Relaxed structures: Fm-3m Ni(100) on Pa-3 MgTe2(100)

8 cells of Ni(100) on 1 of MgTe2(100), with [010] along [010]; the film is strained by +1.5% and +1.5% in the plane and −1.7% along its normal. The learned potential PET-MAD placed the film on the substrate, for up to three pairs of terminations. DFT then relaxed up to 6 Å on each side of the interface, with the rest of the substrate held and the rest of the film rigid, and the same atoms of each slab alone.

The interface (14 Mg, 56 Ni and 28 Te atoms), relaxed in r2SCAN+rVV10:
98
Lattice="7.0431 0 0 0 7.0431 0 0 0 48" pbc="T T F"
Te 6.22 2.591 6.695
Te 4.353 6.107 6.698
Mg 3.66 3.488 7.77
Mg 6.907 7.017 7.774
Te 2.725 0.717 8.225
Te 0.804 4.244 8.224
Te 6.217 0.832 10.363
Te 4.345 4.352 10.359
Mg 3.476 0.029 11.045
Mg 0.043 3.551 11.044
Te 2.724 2.724 11.884
Te 0.797 6.246 11.884
Te 6.246 2.724 13.81
Te 4.319 6.246 13.81
Mg 0 0 14.608
Mg 3.522 3.522 14.608
Te 2.724 0.797 15.405
Te 0.797 4.319 15.405
Te 6.246 0.797 17.332
Te 4.319 4.319 17.332
Mg 3.522 0 18.129
Mg 0 3.522 18.129
Te 2.724 2.724 18.927
Te 0.797 6.246 18.927
Te 6.246 2.724 20.853
Te 4.319 6.246 20.853
Mg 0 0 21.651
Mg 3.522 3.522 21.651
Te 2.724 0.797 22.448
Te 0.797 4.319 22.448
Te 6.246 0.797 24.375
Te 4.319 4.319 24.375
Mg 0.028 3.52 25.087
Mg 3.475 7.042 25.115
Te 2.73 2.729 26.018
Te 0.723 6.21 26.02
Te 4.242 6.208 27.699
Mg 3.771 3.572 28.645
Te 6.22 2.499 28.755
Mg 6.615 6.78 28.907
Te 2.367 0.97 29.1
Te 1.401 4.705 29.396
Ni 6.828 1.328 31.046
Ni 5.075 3.12 31.047
Ni 1.551 6.631 31.024
Ni 1.62 2.998 31.137
Ni 3.348 4.824 31.118
Ni 6.755 4.896 31.131
Ni 3.422 1.35 31.193
Ni 5.071 6.606 31.191
Ni 1.548 1.32 32.798
Ni 5.111 1.347 32.818
Ni 3.361 3.091 32.823
Ni 6.845 3.092 32.789
Ni 5.076 4.837 32.801
Ni 1.562 4.859 32.78
Ni 3.318 6.6 32.807
Ni 6.835 6.654 32.787
Ni 3.326 1.327 34.492
Ni 6.862 1.336 34.505
Ni 1.565 3.099 34.491
Ni 5.092 3.099 34.501
Ni 3.316 4.859 34.507
Ni 6.855 4.858 34.483
Ni 1.555 6.606 34.488
Ni 5.085 6.611 34.504
Ni 1.565 1.334 36.2
Ni 5.087 1.334 36.2
Ni 3.326 3.095 36.2
Ni 6.848 3.095 36.2
Ni 1.565 4.855 36.2
Ni 5.087 4.855 36.2
Ni 3.326 6.616 36.2
Ni 6.848 6.616 36.2
Ni 3.326 1.334 37.906
Ni 6.848 1.334 37.906
Ni 1.565 3.095 37.906
Ni 5.087 3.095 37.906
Ni 3.326 4.855 37.906
Ni 6.848 4.855 37.906
Ni 1.565 6.616 37.906
Ni 5.087 6.616 37.906
Ni 1.565 1.334 39.611
Ni 5.087 1.334 39.611
Ni 3.326 3.095 39.611
Ni 6.848 3.095 39.611
Ni 1.565 4.855 39.611
Ni 5.087 4.855 39.611
Ni 3.326 6.616 39.611
Ni 6.848 6.616 39.611
Ni 3.326 1.334 41.317
Ni 6.848 1.334 41.317
Ni 1.565 3.095 41.317
Ni 5.087 3.095 41.317
Ni 3.326 4.855 41.317
Ni 6.848 4.855 41.317
Ni 1.565 6.616 41.317
Ni 5.087 6.616 41.317

The slab of Pa-3 MgTe2(100) alone (14 Mg and 28 Te atoms), relaxed in r2SCAN+rVV10:
42
Lattice="7.0431 0 0 0 7.0431 0 0 0 36" pbc="T T F"
Te 6.22 2.591 6.562
Te 4.353 6.107 6.565
Mg 3.66 3.488 7.638
Mg 6.907 7.017 7.642
Te 2.725 0.717 8.093
Te 0.804 4.244 8.091
Te 6.217 0.832 10.23
Te 4.345 4.352 10.226
Mg 3.476 0.029 10.912
Mg 0.043 3.551 10.911
Te 2.724 2.724 11.751
Te 0.797 6.246 11.751
Te 6.246 2.724 13.678
Te 4.319 6.246 13.678
Mg 0 0 14.475
Mg 3.522 3.522 14.475
Te 2.724 0.797 15.273
Te 0.797 4.319 15.273
Te 6.246 0.797 17.199
Te 4.319 4.319 17.199
Mg 3.522 0 17.997
Mg 0 3.522 17.997
Te 2.724 2.724 18.794
Te 0.797 6.246 18.794
Te 6.246 2.724 20.721
Te 4.319 6.246 20.721
Mg 0 0 21.518
Mg 3.522 3.522 21.518
Te 2.724 0.797 22.316
Te 0.797 4.319 22.316
Te 6.246 0.797 24.242
Te 4.319 4.319 24.242
Mg 7 3.5 25.088
Mg 3.564 7.021 25.088
Te 2.696 2.702 25.779
Te 0.826 6.224 25.779
Te 6.243 2.802 27.909
Te 4.319 6.323 27.909
Mg 0.169 0.046 28.386
Mg 3.35 3.567 28.386
Te 2.729 0.935 29.474
Te 0.791 4.456 29.473

The strained slab of Fm-3m Ni(100) alone (56 Ni atoms), relaxed in r2SCAN+rVV10:
56
Lattice="7.0431 0 0 0 7.0431 0 0 0 24" pbc="T T F"
Ni 3.323 1.333 6.94
Ni 6.844 1.333 6.94
Ni 1.562 3.094 6.94
Ni 5.083 3.094 6.94
Ni 3.323 4.854 6.94
Ni 6.844 4.854 6.94
Ni 1.562 6.615 6.94
Ni 5.083 6.615 6.94
Ni 1.562 1.335 8.571
Ni 5.083 1.335 8.571
Ni 3.323 3.096 8.571
Ni 6.844 3.096 8.571
Ni 1.562 4.856 8.571
Ni 5.083 4.856 8.571
Ni 3.323 6.617 8.571
Ni 6.844 6.617 8.571
Ni 3.323 1.335 10.298
Ni 6.844 1.335 10.298
Ni 1.562 3.096 10.298
Ni 5.083 3.096 10.298
Ni 3.323 4.857 10.298
Ni 6.844 4.857 10.298
Ni 1.562 6.617 10.298
Ni 5.083 6.617 10.298
Ni 1.562 1.334 12
Ni 5.083 1.334 12
Ni 3.323 3.095 12
Ni 6.844 3.095 12
Ni 1.562 4.856 12
Ni 5.083 4.856 12
Ni 3.323 6.617 12
Ni 6.844 6.617 12
Ni 3.323 1.334 13.706
Ni 6.844 1.334 13.706
Ni 1.562 3.095 13.706
Ni 5.083 3.095 13.706
Ni 3.323 4.856 13.706
Ni 6.844 4.856 13.706
Ni 1.562 6.617 13.706
Ni 5.083 6.617 13.706
Ni 1.562 1.334 15.411
Ni 5.083 1.334 15.411
Ni 3.323 3.095 15.411
Ni 6.844 3.095 15.411
Ni 1.562 4.856 15.411
Ni 5.083 4.856 15.411
Ni 3.323 6.617 15.411
Ni 6.844 6.617 15.411
Ni 3.323 1.334 17.117
Ni 6.844 1.334 17.117
Ni 1.562 3.095 17.117
Ni 5.083 3.095 17.117
Ni 3.323 4.856 17.117
Ni 6.844 4.856 17.117
Ni 1.562 6.617 17.117
Ni 5.083 6.617 17.117
